Relaxed surfaces of PZr2Te2 (R-3m)

Miller indices refer to the conventional cell with roughly a = 3.8 Å, c = 29.6 Å. A slab's termination, or an adsorbate's site, needn't be the most stable one. Unless it was free, the lattice is the bulk crystal's, which may come from another functional.

A (0001) slab (2 P, 4 Te and 4 Zr atoms), relaxed in r2SCAN+D4:
10
Lattice="3.8392 0 0 -1.9196 3.3248 0 0 0 31.6045" pbc="T T F"
Te 0 0 7.472
Zr 1.92 1.108 9.35
P 0 2.217 10.792
Zr 0 0 12.236
Te 1.92 1.108 14.11
Te 0 2.217 17.495
Zr 0 0 19.369
P 1.92 1.108 20.812
Zr 0 2.217 22.254
Te 0 0 24.133
